Relaxed structures: Rb2TeO2F4

In Rb2TeO2F4, every Rb atom was replaced by K, Cs or Tl. Each began in the structure of Rb2TeO2F4, and the atoms and the lattice relaxed within its symmetry.

Rb2TeO2F4 (I4/m), relaxed in r2SCAN (VASP):
{"group": "I4/m", "cell": {"a": 5.91, "c": 9.748}, "sites": [["F", "8h", 0.1831, 0.2734, 0], ["O", "4e", 0, 0, 0.1855], ["Rb", "4d", 0, 0.5, 0.25], ["Te", "2a", 0, 0, 0]]}

Rb2TeO2F4 (I4/m), relaxed in PBEsol (GPAW):
{"group": "I4/m", "cell": {"a": 5.838, "c": 9.69}, "sites": [["F", "8h", 0.1865, 0.2759, 0], ["O", "4e", 0, 0, 0.1869], ["Rb", "4d", 0, 0.5, 0.25], ["Te", "2a", 0, 0, 0]]}

Rb2TeO2F4 (I4/m), relaxed in HSE06 (VASP):
{"group": "I4/m", "cell": {"a": 6.004, "c": 10.002}, "sites": [["F", "8h", 0.1604, 0.2794, 0], ["O", "4e", 0, 0, 0.1801], ["Rb", "4d", 0, 0.5, 0.25], ["Te", "2a", 0, 0, 0]]}

K2TeO2F4 (I4/m), relaxed in PBEsol (GPAW):
{"group": "I4/m", "cell": {"a": 5.606, "c": 9.466}, "sites": [["F", "8h", 0.1743, 0.2986, 0], ["K", "4d", 0, 0.5, 0.25], ["O", "4e", 0, 0, 0.1916], ["Te", "2a", 0, 0, 0]]}

K2TeO2F4 (I4/m), relaxed in HSE06 (VASP):
{"group": "I4/m", "cell": {"a": 5.761, "c": 9.679}, "sites": [["F", "8h", 0.1589, 0.2949, 0], ["K", "4d", 0, 0.5, 0.25], ["O", "4e", 0, 0, 0.1862], ["Te", "2a", 0, 0, 0]]}

Cs2TeO2F4 (I4/mmm), relaxed in PBEsol (GPAW):
{"group": "I4/mmm", "cell": {"a": 6.155, "c": 9.801}, "sites": [["Cs", "4d", 0, 0.5, 0.25], ["F", "8h", 0.2241, 0.2241, 0], ["O", "4e", 0, 0, 0.1845], ["Te", "2a", 0, 0, 0]]}

Cs2TeO2F4 (I4/mmm), relaxed in HSE06 (VASP):
{"group": "I4/mmm", "cell": {"a": 6.32, "c": 10.099}, "sites": [["Cs", "4d", 0, 0.5, 0.25], ["F", "8h", 0.2171, 0.2171, 0], ["O", "4e", 0, 0, 0.178], ["Te", "2a", 0, 0, 0]]}

Tl2TeO2F4 (I4/m), unstable to distortion according to a learned potential, relaxed in PBEsol (GPAW):
{"group": "I4/m", "cell": {"a": 5.608, "c": 10.143}, "sites": [["F", "8h", 0.1874, 0.2882, 0], ["O", "4e", 0, 0, 0.1803], ["Te", "2a", 0, 0, 0], ["Tl", "4d", 0, 0.5, 0.25]]}

Tl2TeO2F4 (I4/m), unstable to distortion according to a learned potential, relaxed in HSE06 (VASP):
{"group": "I4/m", "cell": {"a": 5.818, "c": 10.402}, "sites": [["F", "8h", 0.1724, 0.2818, 0], ["O", "4e", 0, 0, 0.1743], ["Te", "2a", 0, 0, 0], ["Tl", "4d", 0, 0.5, 0.25]]}

K2TeO2F4 (I4/m), held on the lattice of Rb2TeO2F4, relaxed in r2SCAN (VASP):
{"group": "I4/m", "cell": {"a": 5.909, "c": 9.754}, "sites": [["F", "8h", 0.142, 0.2968, 0], ["K", "4d", 0, 0.5, 0.25], ["O", "4e", 0, 0, 0.1859], ["Te", "2a", 0, 0, 0]]}

K2TeO2F4 (I4/m), held on the lattice of Rb2TeO2F4, relaxed in PBEsol (GPAW):
{"group": "I4/m", "cell": {"a": 5.837, "c": 9.696}, "sites": [["F", "8h", 0.1501, 0.2974, 0], ["K", "4d", 0, 0.5, 0.25], ["O", "4e", 0, 0, 0.1872], ["Te", "2a", 0, 0, 0]]}

K2TeO2F4 (I4/m), held on the lattice of Rb2TeO2F4, relaxed in HSE06 (VASP):
{"group": "I4/m", "cell": {"a": 6.005, "c": 10.005}, "sites": [["F", "8h", 0.1313, 0.2942, 0], ["K", "4d", 0, 0.5, 0.25], ["O", "4e", 0, 0, 0.1804], ["Te", "2a", 0, 0, 0]]}
